Relaxed surfaces of Ti2O3 (Immm)

Miller indices refer to the conventional cell with roughly a = 2.9 Å, b = 9.3 Å, c = 4.0 Å. A slab's termination, or an adsorbate's site, needn't be the most stable one. Unless it was free, the lattice is the bulk crystal's, which may come from another functional.

A (270) slab with NH3 added as an adsorbate (3 H, 1 N, 96 O and 64 Ti atoms), relaxed in r2SCAN+U with the first 40 atoms held:
164
Lattice="7.6705 0 0 0 26.5746 0 0 0 21.7256" pbc="T T F"
O 3.841 4.476 6.043
O 7.664 4.631 6.02
O 1.896 11.144 6.021
O 5.755 11.305 5.998
O 7.659 17.794 6.029
O 3.842 17.95 6.001
O 1.942 24.442 6.03
O 5.728 24.591 6.019
Ti 1.923 0.109 6.303
Ti 5.759 0.111 6.332
Ti 3.856 6.767 6.297
Ti 7.662 6.763 6.301
O 7.639 8.706 6.335
Ti 1.911 13.404 6.288
Ti 5.748 13.414 6.308
O 5.733 15.355 6.341
Ti 7.667 20.046 6.301
Ti 3.837 20.062 6.313
O 5.772 2.051 6.358
O 1.862 2.15 6.417
Ti 5.763 4.143 6.416
Ti 1.96 4.16 6.414
O 1.967 6.348 6.44
O 5.704 6.301 6.416
O 3.84 8.794 6.368
Ti 0.021 10.793 6.403
Ti 3.829 10.811 6.403
O 1.953 15.439 6.376
Ti 5.762 17.442 6.41
Ti 1.904 17.456 6.41
O 3.854 22 6.35
O 7.577 22.091 6.385
Ti 0.076 24.076 6.424
Ti 3.869 24.086 6.421
O 0.045 12.978 6.457
O 3.783 12.988 6.456
O 1.86 19.643 6.455
O 5.798 19.609 6.474
O 0.054 26.256 6.474
O 3.785 26.272 6.479
O 3.874 6.663 8.339
O 7.622 6.665 8.311
O 1.913 13.284 8.348
O 5.753 13.291 8.328
O 3.834 19.93 8.334
O 1.919 0.023 8.361
O 5.75 0.005 8.354
Ti 1.918 2.213 8.391
Ti 5.76 2.174 8.389
Ti 3.834 8.813 8.359
Ti 7.658 8.808 8.368
Ti 1.914 15.464 8.363
Ti 5.756 15.459 8.377
O 7.667 19.942 8.36
Ti 0.004 22.117 8.377
Ti 3.836 22.106 8.387
O 5.762 4.233 8.476
O 1.93 4.299 8.511
O 3.839 10.899 8.465
O 7.65 10.884 8.461
O 1.951 17.549 8.477
O 5.739 17.532 8.467
O 3.849 24.18 8.481
O 7.657 24.193 8.489
Ti 1.915 6.292 8.577
Ti 5.738 6.311 8.631
Ti 0.007 12.944 8.636
Ti 3.829 12.953 8.628
Ti 1.903 19.598 8.642
Ti 5.754 19.598 8.64
Ti 0.009 26.252 8.648
Ti 3.826 26.25 8.649
O 0.001 1.819 8.718
O 3.833 1.816 8.72
O 1.904 8.389 8.663
O 5.75 8.468 8.703
O 3.839 15.091 8.707
O 7.669 15.096 8.695
O 1.916 21.741 8.697
O 5.745 21.731 8.714
O 5.749 2.146 10.522
O 3.834 8.782 10.513
O 7.665 8.778 10.506
O 1.918 15.427 10.528
O 5.749 15.439 10.507
O 0.001 22.075 10.533
O 3.842 22.084 10.516
O 1.921 2.13 10.552
Ti 1.912 4.263 10.633
Ti 5.761 4.287 10.583
Ti 0.023 10.913 10.581
Ti 3.807 10.919 10.575
Ti 1.912 17.565 10.582
Ti 5.759 17.569 10.58
Ti 0.014 24.215 10.586
Ti 3.834 24.214 10.59
O 1.901 6.312 10.719
O 3.849 12.996 10.743
O 7.647 12.98 10.738
O 1.927 19.624 10.742
O 5.732 19.641 10.749
O 5.738 6.349 10.755
Ti 1.913 8.391 10.838
Ti 5.741 8.425 10.83
O 1.915 10.572 10.841
Ti 0.004 15.054 10.85
Ti 3.835 15.061 10.836
Ti 5.753 21.709 10.844
O 3.847 26.281 10.761
O 7.63 26.263 10.755
Ti 0 1.767 10.871
Ti 3.842 1.773 10.857
O 3.839 3.938 10.898
O 7.662 3.947 10.89
O 5.749 10.595 10.873
O 3.834 17.235 10.879
O 7.669 17.248 10.863
Ti 1.915 21.696 10.857
O 1.92 23.877 10.869
O 5.752 23.884 10.896
O 0.053 10.893 12.739
O 3.78 10.918 12.729
O 5.798 17.55 12.742
O 1.856 4.227 12.791
O 5.793 4.267 12.767
Ti 1.876 6.411 12.755
Ti 5.75 6.441 12.802
O 1.975 8.413 12.814
Ti 0.036 13.065 12.8
Ti 3.831 13.081 12.798
O 7.593 15.083 12.845
O 1.858 17.532 12.768
Ti 1.86 19.718 12.808
Ti 5.737 19.718 12.807
O 2.004 21.721 12.847
O 0.056 24.169 12.775
O 3.787 24.2 12.756
Ti 0.021 26.35 12.822
Ti 3.831 26.364 12.82
O 7.609 1.792 12.863
O 3.861 1.882 12.891
Ti 3.836 3.823 12.918
Ti 7.652 3.816 12.943
O 5.73 8.532 12.879
Ti 5.746 10.476 12.887
O 3.857 15.175 12.873
Ti 3.836 17.114 12.899
Ti 7.668 17.097 12.918
O 5.73 21.813 12.881
Ti 5.75 23.747 12.918
Ti 1.92 23.753 12.928
Ti 1.92 10.461 12.99
O 3.836 5.929 13.212
O 7.652 6.094 13.191
O 5.735 12.574 13.227
O 1.927 12.759 13.207
O 3.853 19.215 13.216
O 7.653 19.38 13.191
O 5.741 25.862 13.233
O 1.928 26.021 13.202
N 1.914 10.137 15.215
H 1.13 9.531 15.427
H 2.752 9.613 15.444
H 1.868 10.952 15.816

A (270) slab with NH3 added as an adsorbate (3 H, 1 N, 96 O and 64 Ti atoms), relaxed in r2SCAN+U with the first 40 atoms held:
164
Lattice="7.6705 0 0 0 26.5746 0 0 0 21.7256" pbc="T T F"
O 3.841 4.476 6.043
O 7.664 4.631 6.02
O 1.896 11.144 6.021
O 5.755 11.305 5.998
O 7.659 17.794 6.029
O 3.842 17.95 6.001
O 1.942 24.442 6.03
O 5.728 24.591 6.019
Ti 1.923 0.109 6.303
Ti 5.759 0.111 6.332
Ti 3.856 6.767 6.297
Ti 7.662 6.763 6.301
O 7.639 8.706 6.335
Ti 1.911 13.404 6.288
Ti 5.748 13.414 6.308
O 5.733 15.355 6.341
Ti 7.667 20.046 6.301
Ti 3.837 20.062 6.313
O 5.772 2.051 6.358
O 1.862 2.15 6.417
Ti 5.763 4.143 6.416
Ti 1.96 4.16 6.414
O 1.967 6.348 6.44
O 5.704 6.301 6.416
O 3.84 8.794 6.368
Ti 0.021 10.793 6.403
Ti 3.829 10.811 6.403
O 1.953 15.439 6.376
Ti 5.762 17.442 6.41
Ti 1.904 17.456 6.41
O 3.854 22 6.35
O 7.577 22.091 6.385
Ti 0.076 24.076 6.424
Ti 3.869 24.086 6.421
O 0.045 12.978 6.457
O 3.783 12.988 6.456
O 1.86 19.643 6.455
O 5.798 19.609 6.474
O 0.054 26.256 6.474
O 3.785 26.272 6.479
O 3.875 6.668 8.339
O 7.622 6.666 8.309
O 1.913 13.285 8.347
O 5.753 13.289 8.329
O 3.834 19.929 8.334
O 1.919 0.023 8.361
O 5.751 0.005 8.354
Ti 1.918 2.215 8.393
Ti 5.76 2.175 8.391
Ti 3.838 8.811 8.357
Ti 7.663 8.804 8.367
Ti 1.914 15.466 8.363
Ti 5.756 15.46 8.377
O 7.667 19.941 8.36
Ti 0.004 22.117 8.377
Ti 3.836 22.106 8.387
O 5.764 4.233 8.477
O 1.916 4.299 8.515
O 3.834 10.9 8.467
O 7.655 10.885 8.464
O 1.951 17.548 8.477
O 5.74 17.531 8.467
O 3.849 24.178 8.48
O 7.657 24.193 8.489
Ti 1.918 6.283 8.578
Ti 5.741 6.306 8.631
Ti 0.006 12.948 8.635
Ti 3.828 12.957 8.627
Ti 1.903 19.598 8.642
Ti 5.754 19.598 8.64
Ti 0.011 26.254 8.65
Ti 3.827 26.253 8.648
O 0.002 1.818 8.72
O 3.833 1.818 8.713
O 1.909 8.386 8.668
O 5.753 8.472 8.703
O 3.839 15.092 8.705
O 7.669 15.095 8.692
O 1.916 21.74 8.696
O 5.745 21.73 8.714
O 5.75 2.144 10.522
O 3.834 8.788 10.514
O 7.669 8.786 10.507
O 1.918 15.425 10.525
O 5.748 15.437 10.506
O 0.001 22.073 10.532
O 3.842 22.079 10.516
O 1.922 2.13 10.552
Ti 1.934 4.264 10.65
Ti 5.745 4.283 10.595
Ti 0.008 10.917 10.573
Ti 3.826 10.923 10.566
Ti 1.912 17.564 10.583
Ti 5.759 17.567 10.581
Ti 0.013 24.216 10.586
Ti 3.833 24.21 10.587
O 1.901 6.32 10.722
O 5.747 6.352 10.749
O 3.846 12.994 10.741
O 7.65 12.978 10.736
O 1.926 19.621 10.742
O 5.733 19.639 10.749
Ti 1.917 8.391 10.837
Ti 5.746 8.419 10.827
O 1.916 10.588 10.847
Ti 0.004 15.054 10.849
Ti 3.835 15.06 10.835
Ti 5.753 21.706 10.844
O 3.846 26.273 10.756
O 7.631 26.266 10.756
Ti 0.001 1.777 10.875
Ti 3.843 1.773 10.858
O 3.84 3.934 10.903
O 7.666 3.947 10.885
O 5.749 10.595 10.877
O 3.834 17.233 10.88
O 7.668 17.244 10.864
Ti 1.915 21.694 10.855
O 1.919 23.873 10.868
O 5.752 23.881 10.896
O 3.781 10.912 12.742
O 5.798 17.547 12.742
O 1.866 4.239 12.809
O 5.793 4.275 12.78
Ti 1.895 6.423 12.759
Ti 5.755 6.449 12.797
O 1.953 8.435 12.827
O 0.053 10.888 12.752
Ti 0.027 13.062 12.802
Ti 3.83 13.079 12.8
O 7.596 15.08 12.841
O 1.858 17.53 12.768
Ti 1.856 19.716 12.809
Ti 5.734 19.715 12.808
O 2.003 21.717 12.848
O 0.057 24.169 12.774
O 3.787 24.188 12.757
Ti 3.835 26.347 12.813
Ti 0.029 26.351 12.819
O 7.612 1.796 12.873
O 3.86 1.853 12.877
Ti 7.657 3.838 12.928
O 5.734 8.533 12.867
Ti 1.919 10.461 12.906
Ti 5.747 10.468 12.899
O 3.855 15.172 12.871
Ti 3.836 17.112 12.901
Ti 7.668 17.096 12.92
O 5.733 21.809 12.882
Ti 1.919 23.747 12.927
Ti 5.752 23.742 12.918
Ti 3.842 3.807 13
O 3.839 5.974 13.186
O 7.659 6.097 13.189
O 5.737 12.574 13.212
O 1.925 12.739 13.185
O 3.853 19.211 13.216
O 7.652 19.375 13.193
O 5.74 25.854 13.242
O 1.928 26.013 13.215
N 3.863 3.564 15.241
H 4.665 3.01 15.519
H 3.037 3.055 15.535
H 3.889 4.443 15.744

A (270) slab with NH3 added as an adsorbate (3 H, 1 N, 96 O and 64 Ti atoms), relaxed in r2SCAN+U with the first 40 atoms held:
164
Lattice="7.6705 0 0 0 26.5746 0 0 0 21.7256" pbc="T T F"
O 3.841 4.476 6.043
O 7.664 4.631 6.02
O 1.896 11.144 6.021
O 5.755 11.305 5.998
O 7.659 17.794 6.029
O 3.842 17.95 6.001
O 1.942 24.442 6.03
O 5.728 24.591 6.019
Ti 1.923 0.109 6.303
Ti 5.759 0.111 6.332
Ti 3.856 6.767 6.297
Ti 7.662 6.763 6.301
O 7.639 8.706 6.335
Ti 1.911 13.404 6.288
Ti 5.748 13.414 6.308
O 5.733 15.355 6.341
Ti 7.667 20.046 6.301
Ti 3.837 20.062 6.313
O 5.772 2.051 6.358
O 1.862 2.15 6.417
Ti 5.763 4.143 6.416
Ti 1.96 4.16 6.414
O 1.967 6.348 6.44
O 5.704 6.301 6.416
O 3.84 8.794 6.368
Ti 0.021 10.793 6.403
Ti 3.829 10.811 6.403
O 1.953 15.439 6.376
Ti 5.762 17.442 6.41
Ti 1.904 17.456 6.41
O 3.854 22 6.35
O 7.577 22.091 6.385
Ti 0.076 24.076 6.424
Ti 3.869 24.086 6.421
O 0.045 12.978 6.457
O 3.783 12.988 6.456
O 1.86 19.643 6.455
O 5.798 19.609 6.474
O 0.054 26.256 6.474
O 3.785 26.272 6.479
O 3.875 6.671 8.337
O 7.622 6.663 8.31
O 1.912 13.288 8.347
O 5.752 13.292 8.328
O 3.833 19.931 8.334
O 1.919 0.019 8.363
O 5.749 0.002 8.356
Ti 1.925 2.223 8.392
Ti 5.748 2.183 8.388
Ti 3.838 8.81 8.358
Ti 7.663 8.8 8.368
Ti 1.912 15.463 8.362
Ti 5.754 15.458 8.376
O 7.667 19.94 8.361
Ti 0.006 22.113 8.375
Ti 3.837 22.107 8.386
O 5.745 4.226 8.462
O 1.931 4.293 8.499
O 3.834 10.903 8.466
O 7.655 10.886 8.463
O 1.942 17.549 8.477
O 5.735 17.533 8.467
O 3.853 24.178 8.485
O 7.666 24.191 8.49
Ti 1.921 6.276 8.581
Ti 5.739 6.3 8.633
Ti 0.005 12.945 8.634
Ti 3.827 12.954 8.627
Ti 1.906 19.596 8.64
Ti 5.755 19.593 8.638
Ti 0.004 26.255 8.645
O 3.835 1.814 8.729
O 7.667 1.817 8.726
O 1.908 8.387 8.668
O 5.753 8.473 8.703
O 3.838 15.095 8.705
O 7.666 15.098 8.694
O 1.918 21.742 8.698
O 5.746 21.73 8.716
Ti 3.822 26.255 8.657
O 3.833 8.799 10.512
O 7.668 8.791 10.508
O 1.916 15.427 10.526
O 5.747 15.439 10.506
O 0 22.069 10.533
O 3.84 22.081 10.519
O 1.921 2.114 10.555
O 5.76 2.125 10.561
Ti 5.793 4.297 10.622
Ti 0.005 10.918 10.572
Ti 3.824 10.924 10.567
Ti 1.911 17.559 10.58
Ti 5.757 17.561 10.581
Ti 0.01 24.205 10.576
Ti 3.834 24.216 10.585
Ti 1.874 4.273 10.667
O 1.924 6.333 10.722
O 5.729 6.363 10.747
O 3.845 12.999 10.74
O 7.648 12.984 10.735
O 1.928 19.623 10.743
O 5.729 19.637 10.748
Ti 7.664 1.797 10.823
O 7.664 3.924 10.837
Ti 1.917 8.397 10.836
Ti 5.744 8.425 10.827
O 1.913 10.601 10.848
Ti 0.002 15.051 10.848
Ti 3.833 15.057 10.833
Ti 5.753 21.696 10.839
O 3.849 26.274 10.772
O 7.633 26.263 10.759
Ti 3.831 1.793 10.87
O 3.835 3.929 10.916
O 5.749 10.603 10.877
O 3.832 17.233 10.881
O 7.668 17.253 10.863
Ti 1.919 21.691 10.854
O 1.919 23.884 10.871
O 5.751 23.875 10.908
O 1.857 4.266 12.735
O 5.786 4.305 12.708
O 3.777 10.918 12.738
O 5.797 17.538 12.737
Ti 1.898 6.438 12.762
Ti 5.737 6.467 12.8
O 1.968 8.45 12.826
O 0.05 10.89 12.752
Ti 0.02 13.053 12.802
Ti 3.825 13.072 12.8
O 7.587 15.079 12.844
O 1.859 17.514 12.77
Ti 1.879 19.682 12.811
Ti 5.752 19.686 12.808
O 0.046 24.117 12.769
O 3.784 24.19 12.772
Ti 7.628 26.198 12.81
Ti 3.785 26.365 12.826
O 0.241 1.763 12.934
O 3.799 1.876 12.901
Ti 3.839 3.861 12.944
O 5.718 8.544 12.867
Ti 1.915 10.459 12.91
Ti 5.742 10.47 12.902
O 3.854 15.164 12.87
Ti 0.004 17.071 12.919
Ti 3.838 17.092 12.905
O 1.977 21.706 12.851
O 5.718 21.781 12.884
Ti 1.937 23.704 12.925
Ti 5.728 23.689 12.927
H 1.174 1.761 13.205
O 3.832 5.962 13.196
O 7.651 6.167 13.176
O 5.734 12.581 13.211
O 1.921 12.748 13.179
O 3.845 19.202 13.218
O 7.656 19.369 13.186
O 5.755 25.853 13.248
O 1.912 26.007 13.198
Ti 7.645 4.035 13.281
N 7.608 3.837 15.227
H 7.518 2.965 15.735
H 7.618 4.589 15.907

A (270) slab with NH3 added as an adsorbate (3 H, 1 N, 96 O and 64 Ti atoms), relaxed in r2SCAN+U with the first 40 atoms held:
164
Lattice="7.6705 0 0 0 26.5746 0 0 0 21.7256" pbc="T T F"
O 3.841 4.476 6.043
O 7.664 4.631 6.02
O 1.896 11.144 6.021
O 5.755 11.305 5.998
O 7.659 17.794 6.029
O 3.842 17.95 6.001
O 1.942 24.442 6.03
O 5.728 24.591 6.019
Ti 1.923 0.109 6.303
Ti 5.759 0.111 6.332
Ti 3.856 6.767 6.297
Ti 7.662 6.763 6.301
O 7.639 8.706 6.335
Ti 1.911 13.404 6.288
Ti 5.748 13.414 6.308
O 5.733 15.355 6.341
Ti 7.667 20.046 6.301
Ti 3.837 20.062 6.313
O 5.772 2.051 6.358
O 1.862 2.15 6.417
Ti 5.763 4.143 6.416
Ti 1.96 4.16 6.414
O 1.967 6.348 6.44
O 5.704 6.301 6.416
O 3.84 8.794 6.368
Ti 0.021 10.793 6.403
Ti 3.829 10.811 6.403
O 1.953 15.439 6.376
Ti 5.762 17.442 6.41
Ti 1.904 17.456 6.41
O 3.854 22 6.35
O 7.577 22.091 6.385
Ti 0.076 24.076 6.424
Ti 3.869 24.086 6.421
O 0.045 12.978 6.457
O 3.783 12.988 6.456
O 1.86 19.643 6.455
O 5.798 19.609 6.474
O 0.054 26.256 6.474
O 3.785 26.272 6.479
O 3.875 6.669 8.339
O 7.622 6.665 8.311
O 1.913 13.285 8.347
O 5.753 13.29 8.329
O 3.834 19.93 8.334
O 1.919 0.024 8.361
O 5.751 0.003 8.354
Ti 1.919 2.215 8.392
Ti 5.762 2.174 8.391
Ti 3.838 8.811 8.358
Ti 7.662 8.803 8.368
Ti 1.914 15.467 8.363
Ti 5.755 15.461 8.377
O 7.666 19.941 8.36
Ti 0.004 22.117 8.377
Ti 3.836 22.107 8.387
O 5.757 4.233 8.472
O 1.923 4.3 8.509
O 3.835 10.901 8.468
O 7.656 10.884 8.464
O 1.95 17.549 8.477
O 5.739 17.531 8.467
O 3.846 24.18 8.481
O 7.649 24.192 8.488
Ti 1.919 6.282 8.577
Ti 5.74 6.305 8.631
Ti 0.006 12.948 8.634
Ti 3.828 12.957 8.627
Ti 1.903 19.599 8.642
Ti 5.754 19.599 8.64
Ti 3.829 26.253 8.649
O 0.004 1.82 8.717
O 3.834 1.816 8.721
O 1.908 8.386 8.67
O 5.753 8.472 8.704
O 3.839 15.092 8.705
O 7.668 15.096 8.692
O 1.916 21.741 8.697
O 5.744 21.731 8.715
Ti 0.013 26.252 8.65
O 5.746 2.144 10.521
O 3.834 8.79 10.515
O 7.669 8.785 10.509
O 1.918 15.427 10.526
O 5.748 15.438 10.506
O 0.001 22.074 10.533
O 3.842 22.085 10.516
O 1.922 2.127 10.552
Ti 1.895 4.264 10.643
Ti 5.778 4.283 10.591
Ti 0.007 10.917 10.572
Ti 3.826 10.923 10.567
Ti 1.911 17.565 10.582
Ti 5.758 17.569 10.581
Ti 0.014 24.215 10.584
Ti 3.834 24.216 10.588
O 1.912 6.323 10.728
O 3.846 12.995 10.742
O 7.649 12.978 10.736
O 1.927 19.623 10.742
O 5.731 19.641 10.749
O 5.736 6.352 10.754
Ti 1.917 8.392 10.839
Ti 5.745 8.419 10.829
O 1.915 10.59 10.848
Ti 0.004 15.055 10.849
Ti 3.835 15.062 10.835
Ti 5.752 21.71 10.845
O 3.847 26.283 10.761
O 7.631 26.259 10.752
Ti 0.004 1.768 10.873
Ti 3.844 1.781 10.859
O 3.836 3.943 10.894
O 7.664 3.938 10.882
O 5.75 10.595 10.878
O 3.834 17.234 10.881
O 7.668 17.247 10.863
Ti 1.916 21.697 10.856
O 1.92 23.878 10.868
O 5.751 23.885 10.896
O 3.781 10.911 12.741
O 5.798 17.549 12.742
O 1.856 4.236 12.78
O 5.794 4.276 12.752
Ti 1.88 6.421 12.764
Ti 5.758 6.443 12.801
O 1.966 8.433 12.829
O 0.052 10.885 12.754
Ti 0.026 13.061 12.802
Ti 3.83 13.079 12.8
O 7.599 15.081 12.841
O 1.858 17.531 12.768
Ti 1.858 19.717 12.807
Ti 5.736 19.719 12.808
O 2.004 21.719 12.847
O 0.06 24.172 12.775
O 3.787 24.199 12.754
Ti 0.048 26.353 12.813
Ti 3.849 26.365 12.818
O 7.575 1.775 12.856
O 3.858 1.889 12.901
Ti 3.838 3.837 12.906
O 5.726 8.53 12.87
Ti 1.918 10.459 12.906
Ti 5.745 10.466 12.901
O 3.855 15.173 12.87
Ti 3.836 17.114 12.901
Ti 7.667 17.097 12.919
O 5.731 21.815 12.881
Ti 1.922 23.748 12.926
Ti 5.752 23.752 12.917
Ti 7.654 3.825 13.026
O 3.835 5.932 13.217
O 7.654 6.114 13.197
O 5.736 12.575 13.213
O 1.925 12.739 13.183
O 3.853 19.214 13.216
O 7.653 19.379 13.191
O 5.733 25.86 13.244
O 1.933 26.021 13.217
N 7.654 3.458 15.244
H 6.864 2.85 15.428
H 0.815 2.914 15.451
H 7.617 4.244 15.882

A (270) slab (96 O and 64 Ti atoms), relaxed in r2SCAN+U with the first 40 atoms held:
160
Lattice="7.6705 0 0 0 26.5746 0 0 0 21.7256" pbc="T T F"
O 3.841 4.476 6.043
O 7.664 4.631 6.02
O 1.896 11.144 6.021
O 5.755 11.305 5.998
O 7.659 17.794 6.029
O 3.842 17.95 6.001
O 1.942 24.442 6.03
O 5.728 24.591 6.019
Ti 1.923 0.109 6.303
Ti 5.759 0.111 6.332
Ti 3.856 6.767 6.297
Ti 7.662 6.763 6.301
O 7.639 8.706 6.335
Ti 1.911 13.404 6.288
Ti 5.748 13.414 6.308
O 5.733 15.355 6.341
Ti 7.667 20.046 6.301
Ti 3.837 20.062 6.313
O 5.772 2.051 6.358
O 1.862 2.15 6.417
Ti 5.763 4.143 6.416
Ti 1.96 4.16 6.414
O 1.967 6.348 6.44
O 5.704 6.301 6.416
O 3.84 8.794 6.368
Ti 0.021 10.793 6.403
Ti 3.829 10.811 6.403
O 1.953 15.439 6.376
Ti 5.762 17.442 6.41
Ti 1.904 17.456 6.41
O 3.854 22 6.35
O 7.577 22.091 6.385
Ti 0.076 24.076 6.424
Ti 3.869 24.086 6.421
O 0.045 12.978 6.457
O 3.783 12.988 6.456
O 1.86 19.643 6.455
O 5.798 19.609 6.474
O 0.054 26.256 6.474
O 3.785 26.272 6.479
O 3.875 6.667 8.339
O 7.622 6.665 8.311
O 1.913 13.284 8.347
O 5.753 13.289 8.329
O 3.834 19.93 8.334
O 1.919 0.025 8.361
O 5.75 0.005 8.354
Ti 1.918 2.214 8.392
Ti 5.761 2.173 8.39
Ti 3.837 8.812 8.358
Ti 7.661 8.805 8.368
Ti 1.914 15.466 8.363
Ti 5.756 15.46 8.377
O 7.667 19.941 8.36
Ti 0.004 22.117 8.377
Ti 3.836 22.107 8.388
O 5.762 4.234 8.476
O 1.92 4.301 8.513
O 3.834 10.899 8.468
O 7.655 10.884 8.464
O 1.95 17.548 8.478
O 5.739 17.531 8.467
O 3.848 24.18 8.481
O 7.654 24.193 8.489
Ti 1.917 6.287 8.576
Ti 5.74 6.309 8.631
Ti 0.006 12.948 8.635
Ti 3.828 12.957 8.628
Ti 1.903 19.598 8.642
Ti 5.754 19.599 8.641
Ti 3.827 26.25 8.649
O 0.002 1.82 8.718
O 3.833 1.817 8.719
O 1.907 8.386 8.667
O 5.752 8.471 8.702
O 3.839 15.091 8.705
O 7.668 15.095 8.692
O 1.916 21.741 8.697
O 5.745 21.731 8.714
Ti 0.011 26.251 8.65
O 5.748 2.146 10.521
O 3.833 8.786 10.513
O 7.668 8.782 10.507
O 1.918 15.425 10.525
O 5.748 15.437 10.506
O 0.001 22.074 10.532
O 3.842 22.084 10.516
O 1.922 2.132 10.551
Ti 1.913 4.265 10.638
Ti 5.762 4.285 10.585
Ti 0.007 10.915 10.574
Ti 3.825 10.922 10.568
Ti 1.911 17.564 10.584
Ti 5.758 17.568 10.582
Ti 0.014 24.215 10.588
Ti 3.834 24.213 10.591
O 1.905 6.318 10.724
O 3.846 12.992 10.742
O 7.65 12.976 10.736
O 1.926 19.622 10.742
O 5.731 19.64 10.749
O 5.738 6.348 10.752
Ti 1.917 8.39 10.838
Ti 5.745 8.417 10.829
O 1.915 10.585 10.85
Ti 0.004 15.053 10.85
Ti 3.835 15.06 10.836
Ti 5.753 21.708 10.845
O 3.847 26.281 10.759
O 7.632 26.264 10.754
Ti 0.002 1.767 10.872
Ti 3.843 1.773 10.856
O 3.838 3.939 10.898
O 7.663 3.945 10.892
O 5.749 10.592 10.88
O 3.834 17.233 10.881
O 7.668 17.245 10.865
Ti 1.915 21.696 10.857
O 1.92 23.877 10.869
O 5.752 23.884 10.896
O 3.781 10.907 12.742
O 5.798 17.547 12.743
O 1.858 4.23 12.793
O 5.793 4.266 12.766
Ti 1.883 6.418 12.765
Ti 5.753 6.44 12.804
O 1.962 8.429 12.824
O 0.053 10.882 12.753
Ti 0.028 13.06 12.803
Ti 3.832 13.077 12.801
O 7.599 15.079 12.84
O 1.858 17.53 12.768
Ti 1.859 19.717 12.809
Ti 5.736 19.718 12.809
O 2.004 21.72 12.846
O 0.058 24.171 12.775
O 3.788 24.199 12.756
Ti 0.03 26.355 12.823
Ti 3.837 26.365 12.82
O 7.6 1.794 12.861
O 3.858 1.883 12.889
Ti 3.837 3.824 12.919
Ti 7.655 3.823 12.946
O 5.728 8.525 12.867
Ti 1.919 10.459 12.91
Ti 5.746 10.463 12.903
O 3.854 15.171 12.87
Ti 3.835 17.112 12.903
Ti 7.667 17.097 12.922
O 5.731 21.813 12.88
Ti 5.751 23.75 12.919
Ti 1.921 23.753 12.929
O 3.835 5.931 13.199
O 7.655 6.092 13.177
O 5.736 12.571 13.211
O 1.926 12.734 13.182
O 3.853 19.213 13.213
O 7.653 19.377 13.189
O 5.739 25.862 13.229
O 1.929 26.021 13.198
